Relaxed structures from a DFT study of one Zn atom on free-standing monolayer 1H-WS2 with a vacancy of one W and all its six S neighbours

They can include metastable forms and reference structures, such as a clean host or a free molecule. Learned potentials proposed many of the starting structures, and made any amorphous part.

A slab (S48W26Zn), relaxed in r2SCAN+rVV10:
75
Lattice="14.2655 8.2362 0 -14.2655 8.2362 0 0 0 17" pbc="T T F"
S -2.949 1.702 6.942
S -4.723 4.529 6.947
S 1.541 4.47 6.947
S 4.722 4.536 6.949
S -7.939 4.583 6.943
S 7.933 4.585 6.944
S -9.63 7.343 6.944
S -6.362 7.316 6.947
S -3.163 7.306 6.945
S -0.004 7.309 6.944
S 3.156 7.309 6.946
S 6.356 7.322 6.945
S -4.752 10.084 6.946
S -1.568 10.115 6.949
S 4.748 10.087 6.947
S 7.981 10.062 6.947
S -3.101 12.902 6.947
S 3.091 12.904 6.944
S -1.552 4.457 6.95
S 9.629 7.351 6.95
S -11.295 9.945 6.955
S -7.979 10.064 6.951
S 1.56 10.114 6.951
S 0.005 13.045 6.955
W -1.4 2.64 8.5
W -4.665 2.693 8.5
W 1.405 2.666 8.5
W 4.665 2.696 8.5
W -0.008 5.445 8.5
W -9.552 5.514 8.5
W -6.333 5.472 8.5
W -3.146 5.452 8.5
W 3.143 5.453 8.5
W 6.331 5.481 8.5
W 9.545 5.52 8.5
W -11.264 8.106 8.5
W 11.279 8.127 8.5
Zn -14.252 8.228 8.5
W -7.977 8.235 8.5
W -4.758 8.236 8.5
W -1.581 8.248 8.5
W 1.572 8.248 8.5
W 4.753 8.239 8.5
W 7.971 8.235 8.5
W -6.357 10.986 8.5
W -3.151 11.023 8.5
W 3.145 11.027 8.5
W 6.36 10.984 8.5
W -0.002 11.085 8.5
W -1.607 13.922 8.5
W 1.613 13.938 8.499
S -1.552 4.457 10.05
S -11.295 9.945 10.045
S -7.979 10.064 10.05
S 1.56 10.114 10.05
S 0.005 13.046 10.044
S -2.95 1.702 10.058
S -4.724 4.529 10.053
S 1.541 4.47 10.053
S 4.721 4.536 10.052
S -7.939 4.583 10.057
S 7.933 4.585 10.057
S -9.63 7.343 10.055
S -6.362 7.316 10.053
S -3.163 7.306 10.055
S -0.004 7.309 10.057
S 3.156 7.309 10.054
S 6.356 7.322 10.056
S 9.629 7.351 10.05
S -4.752 10.084 10.055
S -1.568 10.115 10.052
S 4.748 10.087 10.053
S 7.981 10.062 10.053
S -3.1 12.902 10.053
S 3.091 12.904 10.055
